Relaxed structures from a DFT study of interstitial F at the intrinsic stacking fault on (111) in Rh (Fm-3m)

They can include metastable forms and reference structures, such as a clean host or a free molecule. Learned potentials proposed many of the starting structures, and made any amorphous part.

A guest at one site (FRh132), relaxed in r2SCAN:
133
Lattice="8.0634 -4.6554 0 0 9.3109 0 0 0 24.1441" pbc="T T T"
Rh 4.032 -2.328 -0.002
Rh 6.719 -2.328 -0.002
Rh 2.688 -0.001 -0.002
Rh 5.376 0 -0.002
Rh 1.344 2.328 -0.002
Rh 4.033 2.328 -0.002
Rh 6.72 2.328 -0.002
Rh 0 4.656 -0.002
Rh 2.688 4.656 -0.002
Rh 5.376 4.655 -0.002
Rh 1.344 6.983 -0.002
Rh 0 9.31 -0.002
Rh 5.376 -3.103 2.181
Rh 4.031 -0.777 2.181
Rh 6.718 -0.775 2.181
Rh 0 1.552 2.178
Rh 2.688 1.552 2.178
Rh 5.376 1.553 2.181
Rh 1.344 3.879 2.178
Rh 4.034 3.88 2.181
Rh 6.721 3.879 2.181
Rh -0.001 6.207 2.181
Rh 2.689 6.207 2.181
Rh 1.344 8.533 2.181
Rh 6.727 -3.876 4.36
Rh 5.374 -1.551 4.367
Rh 1.344 0.775 4.363
Rh 4.025 0.78 4.36
Rh 6.718 0.777 4.367
Rh -0.001 3.104 4.363
Rh 2.689 3.104 4.363
Rh 5.378 3.104 4.367
Rh 1.344 5.423 4.36
Rh 4.033 5.433 4.367
Rh 0 7.757 4.367
Rh 2.689 7.757 4.367
Rh 6.715 -2.326 6.548
Rh 2.689 -0.005 6.548
Rh 5.366 0.005 6.548
Rh 8.06 0.003 6.548
Rh 1.344 2.328 6.55
Rh 4.037 2.329 6.548
Rh 2.692 4.659 6.548
Rh 5.385 4.661 6.548
Rh 8.063 4.65 6.548
Rh 1.344 6.972 6.548
Rh 4.032 -2.328 6.561
Rh 6.72 2.328 6.561
Rh 5.382 -3.101 8.749
Rh 4.027 -0.772 8.749
Rh 6.69 -0.759 8.701
Rh 0 1.552 8.727
Rh 2.688 1.552 8.727
Rh 5.369 1.554 8.749
Rh 1.344 3.88 8.727
Rh 4.062 3.896 8.701
Rh 6.725 3.884 8.749
Rh 0.001 6.2 8.749
Rh 2.687 6.2 8.749
Rh 1.344 8.501 8.701
Rh 7.903 -1.459 10.787
Rh 1.344 0.591 10.787
Rh 2.848 3.196 10.787
Rh 5.346 -1.55 10.946
Rh 6.703 0.801 10.946
Rh 5.406 3.105 10.946
Rh 8.05 3.077 10.946
Rh 4.048 5.456 10.946
Rh 2.702 7.732 10.946
Rh 6.741 -3.868 10.979
Rh 4.011 0.788 10.979
Rh 1.344 5.407 10.979
F 1.344 2.328 12.07
Rh 1.344 -0.752 13.161
Rh 4.048 -0.801 13.194
Rh 6.741 -0.788 13.161
Rh 5.406 1.55 13.194
Rh 8.05 1.578 13.194
Rh 4.011 3.867 13.161
Rh 6.703 3.854 13.194
Rh 2.702 6.234 13.194
Rh 5.346 6.206 13.194
Rh 7.903 -3.196 13.352
Rh 2.848 1.459 13.352
Rh 1.344 4.064 13.352
Rh 5.382 -1.554 15.39
Rh 2.687 -1.545 15.39
Rh 1.344 0.776 15.412
Rh 4.062 0.759 15.438
Rh 6.725 0.771 15.39
Rh 0 3.104 15.412
Rh 2.688 3.104 15.412
Rh 5.369 3.101 15.39
Rh 4.027 5.427 15.39
Rh 6.69 5.414 15.438
Rh 1.344 5.465 15.438
Rh 0.001 7.766 15.39
Rh 4.032 -2.328 17.578
Rh 6.715 -2.329 17.591
Rh 2.692 -0.004 17.591
Rh 5.385 -0.006 17.591
Rh 8.063 0.005 17.591
Rh 1.344 2.328 17.59
Rh 4.037 2.326 17.591
Rh 6.72 2.328 17.578
Rh 5.366 4.65 17.591
Rh 2.689 4.66 17.591
Rh 8.06 4.652 17.591
Rh 1.344 6.994 17.591
Rh 1.344 -0.768 19.78
Rh 4.033 -0.778 19.773
Rh 6.727 -0.78 19.78
Rh -0.001 1.551 19.776
Rh 2.689 1.551 19.776
Rh 5.378 1.551 19.773
Rh 1.344 3.88 19.776
Rh 4.025 3.875 19.78
Rh 6.718 3.878 19.773
Rh 0 6.209 19.773
Rh 2.689 6.209 19.773
Rh 5.374 6.207 19.773
Rh 2.689 -1.552 21.958
Rh 5.376 -1.553 21.958
Rh 1.344 0.776 21.961
Rh 4.034 0.775 21.958
Rh 6.721 0.776 21.958
Rh 0 3.103 21.961
Rh 2.688 3.103 21.961
Rh 5.376 3.102 21.958
Rh 1.344 5.433 21.958
Rh 4.031 5.432 21.958
Rh 6.718 5.43 21.958
Rh -0.001 7.759 21.958

A guest at one site (FRh132), relaxed in r2SCAN:
133
Lattice="8.0634 -4.6554 0 0 9.3109 0 0 0 24.1441" pbc="T T T"
Rh 8.062 -4.656 0.007
Rh 4.032 -2.328 0.006
Rh 6.719 -2.328 0.006
Rh 2.688 0.001 0.013
Rh 5.376 0 0.007
Rh 1.344 2.328 0.013
Rh 4.031 2.328 0.013
Rh 6.72 2.328 0.006
Rh 0 4.656 0.006
Rh 2.688 4.657 0.007
Rh 5.376 4.656 0.006
Rh 1.343 6.983 0.006
Rh 5.375 -3.103 2.191
Rh 1.344 -0.776 2.193
Rh 4.032 -0.776 2.193
Rh 6.719 -0.776 2.191
Rh 0 1.552 2.193
Rh 2.688 1.552 2.194
Rh 5.376 1.552 2.193
Rh 1.344 3.88 2.193
Rh 4.032 3.88 2.193
Rh 6.72 3.88 2.191
Rh 0 6.207 2.191
Rh 2.688 6.207 2.191
Rh 6.72 -3.878 4.375
Rh 2.688 -1.552 4.376
Rh 5.374 -1.552 4.375
Rh 1.343 0.776 4.379
Rh 4.032 0.776 4.379
Rh 6.719 0.778 4.375
Rh -0.001 3.104 4.376
Rh 2.688 3.104 4.379
Rh 5.376 3.104 4.376
Rh 1.343 5.43 4.375
Rh 4.033 5.43 4.375
Rh 0.001 7.759 4.375
Rh 6.716 -2.325 6.564
Rh 2.688 -0.003 6.562
Rh 5.379 -0.002 6.564
Rh 8.06 0.002 6.564
Rh 1.341 2.33 6.562
Rh 4.034 2.33 6.562
Rh 6.723 2.33 6.564
Rh 2.688 4.659 6.564
Rh 5.379 4.657 6.564
Rh 8.06 4.654 6.564
Rh 1.344 6.979 6.564
Rh 4.031 6.979 6.564
Rh 5.375 -3.103 8.749
Rh 8.054 -3.097 8.738
Rh 4.031 -0.787 8.738
Rh 2.688 1.552 8.733
Rh 5.385 1.558 8.738
Rh 1.333 3.885 8.738
Rh 4.042 3.885 8.738
Rh 0 6.207 8.749
Rh 1.345 8.524 8.738
Rh 6.72 -0.776 8.76
Rh 6.719 3.88 8.76
Rh 2.688 6.208 8.76
Rh 5.378 -1.565 10.948
Rh 1.279 0.739 10.86
Rh 4.096 0.739 10.86
Rh 6.732 0.781 10.948
Rh 8.061 3.09 10.948
Rh 2.688 3.178 10.86
Rh 1.333 5.44 10.948
Rh 4.042 5.44 10.948
Rh 6.707 5.436 10.948
Rh 2.688 -1.542 10.953
Rh 0.008 3.099 10.953
Rh 5.367 3.099 10.953
Rh 2.688 1.552 12.758
Rh 5.375 -3.103 13.17
Rh 1.342 -0.762 13.166
Rh 4.034 -0.762 13.166
Rh 6.73 -0.782 13.173
Rh 0.011 1.543 13.166
Rh 5.365 1.543 13.166
Rh 1.357 3.875 13.166
Rh 4.019 3.875 13.166
Rh 6.709 3.873 13.173
Rh 0 6.207 13.17
Rh 2.688 6.22 13.173
F 2.688 1.552 14.75
Rh 5.425 -1.604 15.386
Rh 2.688 -1.523 15.375
Rh 6.79 0.759 15.386
Rh 0.024 3.09 15.375
Rh 5.351 3.09 15.375
Rh 8.014 3.051 15.386
Rh 6.649 5.415 15.386
Rh 1.323 5.501 15.386
Rh 4.052 5.501 15.386
Rh 1.074 0.62 15.484
Rh 4.301 0.62 15.484
Rh 2.688 3.415 15.484
Rh 4.03 -2.313 17.588
Rh 6.733 -2.333 17.588
Rh 2.688 0.007 17.577
Rh 5.421 -0.026 17.638
Rh 1.35 2.324 17.577
Rh 4.025 2.324 17.577
Rh 6.706 2.322 17.588
Rh 0.011 4.647 17.588
Rh 5.364 4.647 17.588
Rh 8.018 4.629 17.638
Rh 2.688 4.708 17.638
Rh 1.346 6.998 17.588
Rh 5.375 -3.103 19.776
Rh 8.062 -3.106 19.784
Rh 4.034 -0.776 19.784
Rh 6.73 -0.782 19.791
Rh 5.377 1.55 19.784
Rh 2.688 1.552 19.771
Rh 1.345 3.882 19.784
Rh 4.03 3.882 19.784
Rh 6.708 3.873 19.791
Rh 0 6.207 19.776
Rh 2.688 6.22 19.791
Rh 1.341 8.535 19.784
Rh 6.719 -3.879 21.964
Rh 5.376 -1.552 21.964
Rh 2.688 -1.542 21.973
Rh 1.345 0.777 21.97
Rh 4.03 0.777 21.97
Rh 6.72 0.776 21.964
Rh 0.008 3.099 21.973
Rh 2.688 3.102 21.97
Rh 5.367 3.099 21.973
Rh 1.344 5.432 21.964
Rh 4.032 5.432 21.964
Rh 0 7.759 21.964

A guest at one site (FRh132), relaxed in r2SCAN:
133
Lattice="8.0634 -4.6554 0 0 9.3109 0 0 0 24.1441" pbc="T T T"
Rh 4.032 -2.328 0.008
Rh 6.72 -2.328 0.011
Rh 0 0 0.01
Rh 2.688 0 0.011
Rh 5.376 0 0.008
Rh 1.344 2.328 0.011
Rh 4.032 2.328 0.008
Rh 6.72 2.328 0.011
Rh 0 4.656 0.008
Rh 2.688 4.655 0.008
Rh 5.376 4.655 0.011
Rh 1.344 6.983 0.011
Rh 5.378 -3.105 2.195
Rh 1.344 -0.776 2.192
Rh 4.032 -0.777 2.193
Rh 6.72 -0.775 2.193
Rh 0 1.552 2.192
Rh 2.686 1.551 2.195
Rh 5.375 1.552 2.193
Rh 1.344 3.88 2.193
Rh 4.031 3.879 2.193
Rh 6.719 3.879 2.192
Rh 0 6.209 2.195
Rh 2.689 6.207 2.193
Rh 6.72 -3.88 4.381
Rh 2.688 -1.552 4.38
Rh 5.376 -1.553 4.376
Rh 1.344 0.776 4.381
Rh 4.031 0.776 4.376
Rh 6.72 0.776 4.376
Rh 0 3.104 4.38
Rh 2.688 3.103 4.376
Rh 5.376 3.104 4.38
Rh 1.344 5.432 4.376
Rh 4.033 5.432 4.376
Rh 0 7.759 4.381
Rh 4.037 -2.331 6.568
Rh 6.72 -2.326 6.567
Rh 0 0 6.57
Rh 2.689 -0.001 6.567
Rh 5.376 0 6.554
Rh 1.344 2.329 6.567
Rh 4.027 2.325 6.568
Rh 6.718 2.327 6.567
Rh 0 4.661 6.568
Rh 2.688 4.655 6.554
Rh 5.375 4.655 6.567
Rh 1.345 6.983 6.567
Rh 1.344 -0.776 8.749
Rh 4.04 -0.773 8.74
Rh 6.713 -0.77 8.74
Rh 5.374 1.543 8.74
Rh 0 1.552 8.749
Rh 1.351 3.885 8.74
Rh 4.024 3.882 8.74
Rh 6.72 3.88 8.749
Rh 2.69 6.198 8.74
Rh 5.378 -3.105 8.755
Rh 2.686 1.551 8.755
Rh 0 6.21 8.755
Rh 6.721 -3.88 10.948
Rh 2.743 -1.584 10.872
Rh 5.396 -1.553 10.948
Rh 1.343 0.775 10.948
Rh 4.021 0.76 10.948
Rh 6.711 0.794 10.948
Rh 2.668 3.102 10.948
Rh 5.321 3.072 10.872
Rh 0 3.167 10.872
Rh 1.353 5.449 10.948
Rh 4.043 5.415 10.948
Rh 0 7.761 10.948
Rh 1.598 -0.923 13.014
Rh 0 1.845 13.014
Rh 6.465 3.733 13.014
Rh 5.41 -3.124 13.198
Rh 4.091 -0.795 13.171
Rh 6.707 -0.715 13.171
Rh 2.654 1.532 13.198
Rh 5.33 1.51 13.171
Rh 1.357 3.94 13.171
Rh 3.973 3.86 13.171
Rh 0 6.247 13.198
Rh 2.734 6.166 13.171
F 0 0 13.837
Rh 2.678 -1.546 15.377
Rh 5.382 -1.543 15.387
Rh 4.037 0.766 15.387
Rh 6.709 0.776 15.387
Rh 0 3.092 15.377
Rh 2.682 3.113 15.387
Rh 5.386 3.109 15.377
Rh 1.355 5.432 15.387
Rh 4.027 5.422 15.387
Rh 6.644 -3.836 15.529
Rh 1.42 0.819 15.529
Rh 0 7.672 15.529
Rh 4.036 -2.33 17.582
Rh 6.719 -2.311 17.606
Rh 0 0 17.616
Rh 2.703 -0.008 17.606
Rh 5.376 0 17.587
Rh 1.345 2.345 17.606
Rh 4.028 2.325 17.582
Rh 6.706 2.318 17.606
Rh 5.361 4.648 17.606
Rh 0 4.66 17.582
Rh 2.688 4.655 17.587
Rh 1.358 6.974 17.606
Rh 5.374 -3.102 19.789
Rh 1.347 -0.778 19.792
Rh 4.032 -0.774 19.776
Rh 6.718 -0.777 19.776
Rh 0 1.555 19.792
Rh 2.69 1.553 19.789
Rh 5.377 1.551 19.776
Rh 1.346 3.878 19.776
Rh 4.032 3.881 19.776
Rh 6.717 3.878 19.792
Rh 0 6.205 19.789
Rh 2.686 6.207 19.776
Rh 6.719 -3.879 21.969
Rh 2.692 -1.554 21.966
Rh 5.379 -1.552 21.97
Rh 1.345 0.776 21.969
Rh 4.03 0.773 21.97
Rh 6.718 0.779 21.97
Rh 0 3.108 21.966
Rh 2.685 3.103 21.97
Rh 5.372 3.101 21.966
Rh 1.346 5.434 21.97
Rh 4.034 5.429 21.97
Rh 0 7.758 21.969

A guest at one site (FRh132), relaxed in r2SCAN:
133
Lattice="8.0634 -4.6554 0 0 9.3109 0 0 0 24.1441" pbc="T T T"
Rh 4.031 -2.328 0.013
Rh 6.729 -2.333 0.02
Rh 0.002 0.002 0.017
Rh 2.686 0.002 0.017
Rh 5.375 0.001 0.013
Rh 1.344 2.325 0.017
Rh 4.023 2.323 0.02
Rh 6.72 2.328 0.013
Rh -0.001 4.655 0.013
Rh 2.688 4.655 0.013
Rh 5.376 4.657 0.013
Rh 1.344 6.994 0.02
Rh 5.375 -3.104 2.199
Rh 1.344 -0.775 2.204
Rh 4.033 -0.776 2.199
Rh 6.72 -0.775 2.199
Rh 0 1.552 2.204
Rh 2.688 1.552 2.204
Rh 5.376 1.552 2.199
Rh 1.344 3.882 2.199
Rh 4.032 3.881 2.199
Rh 6.718 3.879 2.199
Rh -0.001 6.207 2.199
Rh 2.689 6.207 2.199
Rh 6.72 -3.879 4.386
Rh 2.688 -1.551 4.386
Rh 5.375 -1.551 4.386
Rh 1.344 0.776 4.388
Rh 4.031 0.776 4.386
Rh 6.72 0.776 4.386
Rh 0 3.104 4.386
Rh 2.688 3.104 4.386
Rh 5.377 3.105 4.386
Rh 1.344 5.431 4.386
Rh 4.032 5.432 4.386
Rh 0 7.76 4.386
Rh 6.72 -2.327 6.574
Rh 2.689 -0.001 6.574
Rh 5.378 0.001 6.574
Rh 8.061 0.002 6.574
Rh 1.344 2.33 6.574
Rh 4.032 2.328 6.574
Rh 6.719 2.326 6.574
Rh 2.69 4.657 6.574
Rh 5.373 4.657 6.574
Rh 8.062 4.655 6.574
Rh 1.344 6.984 6.574
Rh 4.032 6.981 6.574
Rh 5.375 -3.102 8.758
Rh 1.344 -0.776 8.756
Rh 4.033 -0.776 8.756
Rh 6.718 -0.775 8.758
Rh 0 1.552 8.756
Rh 2.688 1.552 8.756
Rh 5.377 1.553 8.758
Rh 1.344 3.882 8.756
Rh 4.033 3.88 8.758
Rh 6.718 3.879 8.756
Rh 0.001 6.206 8.758
Rh 2.687 6.206 8.758
Rh 8.062 -1.534 10.928
Rh 1.344 0.776 10.925
Rh 4.047 0.769 10.928
Rh 6.72 0.776 10.947
Rh 2.689 3.121 10.928
Rh 8.049 3.094 10.928
Rh 4.032 5.432 10.947
Rh 6.704 5.424 10.928
Rh 2.702 7.75 10.928
Rh 5.379 -1.554 10.953
Rh 5.372 3.102 10.953
Rh 1.344 5.436 10.953
Rh 8.004 -3.069 13.062
Rh 2.747 1.586 13.062
Rh 1.344 8.467 13.062
Rh 4.028 -0.773 13.162
Rh 6.718 -0.763 13.161
Rh 5.387 1.547 13.161
Rh 8.053 1.545 13.161
Rh 1.344 3.875 13.162
Rh 4.033 3.893 13.161
Rh 6.724 3.882 13.162
Rh 2.698 6.2 13.161
Rh 5.364 6.202 13.161
Rh 1.344 0.776 14.961
Rh 5.385 -1.557 15.358
Rh 2.69 -1.543 15.352
Rh 4.026 0.771 15.352
Rh 6.72 0.776 15.362
Rh 0.008 3.101 15.352
Rh 2.68 3.101 15.352
Rh 5.367 3.099 15.358
Rh 8.062 3.112 15.352
Rh 1.344 5.442 15.358
Rh 4.032 5.432 15.362
Rh 6.726 5.426 15.352
F 1.344 0.776 16.952
Rh 6.738 -2.338 17.56
Rh 5.445 -0.013 17.571
Rh 8.041 0.068 17.571
Rh 4.013 2.317 17.56
Rh 6.673 2.275 17.571
Rh 5.306 4.642 17.571
Rh 2.711 4.723 17.571
Rh 4.079 6.93 17.571
Rh 1.344 7.005 17.56
Rh 2.96 -0.157 17.671
Rh 1.344 2.642 17.671
Rh 7.792 4.499 17.671
Rh 5.387 -3.107 19.782
Rh 1.344 -0.769 19.767
Rh 4.074 -0.8 19.832
Rh 6.728 -0.783 19.782
Rh 0.006 1.549 19.767
Rh 2.682 1.549 19.767
Rh 5.365 1.548 19.782
Rh 1.344 3.928 19.832
Rh 4.023 3.872 19.782
Rh 6.678 3.856 19.832
Rh 0.002 6.219 19.782
Rh 2.686 6.219 19.782
Rh 2.69 -1.552 21.975
Rh 5.386 -1.557 21.984
Rh 1.344 0.776 21.96
Rh 4.033 0.774 21.975
Rh 6.72 0.776 21.969
Rh 0.001 3.106 21.975
Rh 2.687 3.106 21.975
Rh 5.366 3.098 21.984
Rh 8.061 3.103 21.975
Rh 1.344 5.443 21.984
Rh 4.032 5.432 21.969
Rh 6.718 5.43 21.975

A guest at one site (FRh132), relaxed in r2SCAN:
133
Lattice="8.0634 -4.6554 0 0 9.3109 0 0 0 24.1441" pbc="T T T"
Rh 4.031 -2.314 0.021
Rh 6.731 -2.333 0.021
Rh 2.688 0.006 0.009
Rh 1.349 2.325 0.009
Rh 4.027 2.325 0.009
Rh 6.708 2.322 0.021
Rh 0.011 4.649 0.021
Rh 5.365 4.649 0.021
Rh 1.345 6.997 0.021
Rh 5.419 -0.024 0.074
Rh 8.02 4.631 0.074
Rh 2.688 4.706 0.074
Rh 5.376 -3.103 2.209
Rh 8.062 -3.106 2.216
Rh 4.035 -0.775 2.216
Rh 6.732 -0.783 2.225
Rh 5.377 1.55 2.216
Rh 2.688 1.552 2.2
Rh 1.346 3.882 2.216
Rh 4.03 3.882 2.216
Rh 6.707 3.873 2.225
Rh 0 6.208 2.209
Rh 2.688 6.222 2.225
Rh 1.341 8.536 2.216
Rh 6.72 -3.878 4.398
Rh 5.375 -1.551 4.398
Rh 2.688 -1.541 4.405
Rh 1.346 0.778 4.402
Rh 4.03 0.778 4.402
Rh 6.719 0.777 4.398
Rh 0.009 3.099 4.405
Rh 2.688 3.102 4.402
Rh 5.367 3.099 4.405
Rh 1.343 5.431 4.398
Rh 4.032 5.431 4.398
Rh 0.001 7.759 4.398
Rh 8.063 -4.655 6.588
Rh 4.032 -2.327 6.588
Rh 6.72 -2.328 6.588
Rh 2.688 0.001 6.592
Rh 5.377 0 6.588
Rh 1.345 2.328 6.592
Rh 4.031 2.328 6.592
Rh 6.72 2.328 6.588
Rh 0.001 4.656 6.588
Rh 2.688 4.657 6.588
Rh 5.375 4.656 6.588
Rh 1.343 6.984 6.588
Rh 5.376 -3.103 8.772
Rh 1.344 -0.775 8.773
Rh 4.032 -0.775 8.773
Rh 6.72 -0.775 8.771
Rh 0 1.552 8.773
Rh 2.688 1.552 8.775
Rh 5.376 1.552 8.773
Rh 1.344 3.881 8.773
Rh 4.032 3.881 8.773
Rh 6.72 3.88 8.771
Rh 0 6.208 8.772
Rh 2.688 6.208 8.771
Rh 2.688 -1.552 10.95
Rh -0.001 3.104 10.95
Rh 5.376 3.104 10.95
Rh 6.718 -3.877 10.951
Rh 5.375 -1.553 10.951
Rh 1.343 0.776 10.954
Rh 4.033 0.776 10.954
Rh 6.721 0.778 10.951
Rh 2.688 3.105 10.954
Rh 1.342 5.432 10.951
Rh 4.034 5.432 10.951
Rh 0.001 7.757 10.951
Rh 6.711 -0.77 13.145
Rh 2.688 1.552 13.147
Rh 6.728 3.885 13.145
Rh 2.688 6.198 13.145
Rh 5.376 -3.103 13.158
Rh 8.059 -3.1 13.152
Rh 4.031 -0.781 13.152
Rh 5.38 1.556 13.152
Rh 1.339 3.882 13.152
Rh 4.037 3.882 13.152
Rh 0 6.208 13.158
Rh 1.345 8.53 13.152
Rh 5.378 -1.552 15.342
Rh 8.054 -1.546 15.322
Rh 1.337 0.773 15.319
Rh 4.039 0.773 15.319
Rh 6.721 0.775 15.342
Rh 2.688 3.112 15.319
Rh 5.386 3.11 15.322
Rh 8.062 3.103 15.342
Rh 1.344 5.434 15.342
Rh 4.031 5.434 15.342
Rh 6.718 5.431 15.342
Rh 2.688 7.748 15.322
Rh 4.036 -2.33 17.533
Rh 6.715 -2.33 17.533
Rh 2.688 -0.042 17.454
Rh 5.379 -0.001 17.538
Rh 1.308 2.349 17.454
Rh 4.068 2.349 17.454
Rh 6.724 2.326 17.533
Rh 0 4.661 17.533
Rh 2.688 4.66 17.538
Rh 5.376 4.661 17.533
Rh 8.06 4.654 17.538
Rh 1.339 6.981 17.533
Rh 2.688 1.552 19.389
Rh 5.376 -3.103 19.738
Rh 1.343 -0.769 19.737
Rh 4.033 -0.769 19.737
Rh 6.729 -0.781 19.74
Rh 0.005 1.548 19.737
Rh 5.371 1.548 19.737
Rh 1.35 3.878 19.737
Rh 4.025 3.878 19.737
Rh 6.71 3.875 19.74
Rh 0 6.208 19.738
Rh 2.688 6.218 19.74
F 2.688 1.552 21.382
Rh 2.688 -1.529 21.949
Rh 0.019 3.093 21.949
Rh 5.356 3.093 21.949
Rh 5.424 -1.606 21.957
Rh 6.791 0.762 21.957
Rh 8.015 3.05 21.957
Rh 6.648 5.417 21.957
Rh 1.321 5.501 21.957
Rh 4.055 5.501 21.957
Rh 1.066 0.616 22.06
Rh 4.31 0.616 22.06
Rh 2.688 3.425 22.06

A guest at one site (FRh132), relaxed in r2SCAN:
133
Lattice="8.0634 -4.6554 0 0 9.3109 0 0 0 24.1441" pbc="T T T"
Rh 7.786 -2.943 2.069
Rh 2.966 1.713 2.069
Rh 1.344 8.215 2.069
Rh 4.012 -0.764 2.18
Rh 6.671 -0.721 2.173
Rh 8.041 1.483 2.173
Rh 5.447 1.567 2.173
Rh 1.344 3.858 2.18
Rh 4.08 3.935 2.173
Rh 6.739 3.891 2.18
Rh 2.711 6.139 2.173
Rh 5.304 6.223 2.173
F 1.344 0.776 2.748
Rh 6.725 -3.875 4.392
Rh 8.062 -1.558 4.392
Rh 2.681 -1.549 4.392
Rh 5.367 -1.546 4.389
Rh 4.027 0.781 4.392
Rh 6.72 0.776 4.391
Rh 2.689 3.097 4.392
Rh 5.385 3.11 4.389
Rh 1.344 5.421 4.389
Rh 4.032 5.432 4.391
Rh 0.007 7.762 4.392
Rh 1.344 0.776 4.741
Rh 6.716 -2.325 6.591
Rh 5.381 0.003 6.597
Rh 8.059 0.003 6.597
Rh 4.035 2.33 6.591
Rh 6.719 2.323 6.597
Rh 2.692 4.659 6.597
Rh 5.371 4.659 6.597
Rh 1.344 6.98 6.591
Rh 4.032 6.978 6.597
Rh 2.724 -0.021 6.675
Rh 1.344 2.37 6.675
Rh 8.027 4.635 6.675
Rh 5.374 -3.102 8.787
Rh 8.057 -3.099 8.811
Rh 4.042 -0.781 8.807
Rh 6.718 -0.775 8.787
Rh 2.695 1.556 8.811
Rh 5.377 1.554 8.787
Rh 1.344 3.891 8.807
Rh 4.034 3.881 8.787
Rh 6.71 3.874 8.807
Rh 0 6.206 8.787
Rh 2.688 6.206 8.787
Rh 1.344 8.528 8.811
Rh 2.693 -1.554 10.977
Rh 5.384 -1.556 10.984
Rh 1.344 0.776 10.982
Rh 4.036 0.773 10.977
Rh 6.72 0.776 10.972
Rh 0.001 3.11 10.977
Rh 2.687 3.11 10.977
Rh 5.367 3.099 10.984
Rh 8.058 3.102 10.977
Rh 1.344 5.442 10.984
Rh 4.032 5.432 10.972
Rh 6.715 5.429 10.977
Rh 1.344 -0.776 13.176
Rh 4.032 -0.776 13.179
Rh 6.721 -0.773 13.178
Rh -0.001 1.553 13.176
Rh 2.689 1.553 13.176
Rh 5.377 1.55 13.178
Rh 8.061 1.552 13.178
Rh 1.344 3.881 13.179
Rh 4.031 3.882 13.178
Rh 6.719 3.88 13.179
Rh 2.69 6.208 13.178
Rh 5.374 6.206 13.178
Rh 6.719 -3.879 15.356
Rh 2.688 -1.552 15.356
Rh 5.376 -1.551 15.358
Rh 1.344 0.776 15.355
Rh 4.032 0.777 15.356
Rh 6.72 0.776 15.357
Rh 0 3.104 15.356
Rh 2.688 3.104 15.356
Rh 5.376 3.104 15.358
Rh 1.344 5.432 15.358
Rh 4.032 5.432 15.357
Rh 0 7.759 15.356
Rh 4.031 -2.327 17.541
Rh 6.719 -2.327 17.541
Rh 0.001 0.001 17.537
Rh 2.687 0.001 17.537
Rh 5.376 0.001 17.541
Rh 1.344 2.327 17.537
Rh 4.033 2.329 17.541
Rh 6.72 2.328 17.541
Rh -0.001 4.656 17.541
Rh 2.689 4.656 17.541
Rh 5.376 4.657 17.541
Rh 1.344 6.983 17.541
Rh 5.376 -3.104 19.731
Rh 1.344 -0.773 19.727
Rh 4.023 -0.77 19.724
Rh 6.72 -0.775 19.731
Rh 0.002 1.551 19.727
Rh 2.686 1.551 19.727
Rh 5.375 1.552 19.731
Rh 1.344 3.87 19.724
Rh 4.031 3.88 19.731
Rh 6.728 3.885 19.724
Rh 0 6.208 19.731
Rh 2.688 6.208 19.731
Rh 6.718 -3.876 21.913
Rh 8.061 -1.551 21.913
Rh 5.363 -1.544 21.904
Rh 1.344 0.776 21.929
Rh 4.033 0.779 21.913
Rh 6.72 0.776 21.92
Rh 2.691 3.104 21.913
Rh 5.389 3.112 21.904
Rh 1.344 5.417 21.904
Rh 4.032 5.432 21.92
Rh 0.002 7.757 21.913
Rh 2.686 7.757 21.913
Rh 4.021 -2.32 24.108
Rh 6.676 -2.302 24.054
Rh 0.005 0.003 24.12
Rh 2.683 0.003 24.12
Rh 5.364 0.007 24.108
Rh 1.344 2.323 24.12
Rh 6.731 2.335 24.108
Rh 4.075 2.353 24.054
Rh 0.001 4.643 24.108
Rh 2.687 4.643 24.108
Rh 5.387 4.662 24.108
Rh 1.344 6.934 24.054
